Relaxed crystal structures

La2YI3 (P6322), relaxed in r2SCAN+rVV10:
{"group": "P6_322", "cell": {"a": 6.739, "c": 9.643}, "sites": [["La", "2b", 0, 0, 0.25], ["Y", "2c", "1/3", "2/3", 0.25], ["La", "2d", "1/3", "2/3", 0.75], ["I", "6g", 0.3374, 0, 0]]}

NaLa3I4 (P63mc), relaxed in r2SCAN+rVV10:
{"group": "P6_3mc", "cell": {"a": 8.14, "c": 9.281}, "sites": [["Na", "2a", 0, 0, 0], ["La", "6c", 0.4934, 0.5066, 0.0015], ["I", "2b", "1/3", "2/3", 0.2587], ["I", "6c", 0.8346, 0.1654, 0.2481]]}

La5Pb3I (P63/mcm), relaxed in r2SCAN+rVV10:
{"group": "P6_3/mcm", "cell": {"a": 9.819, "c": 7.137}, "sites": [["La", "4d", "1/3", "2/3", 0], ["La", "6g", 0.2771, 0, 0.25], ["Pb", "6g", 0.6161, 0, 0.25], ["I", "2b", 0, 0, 0]]}
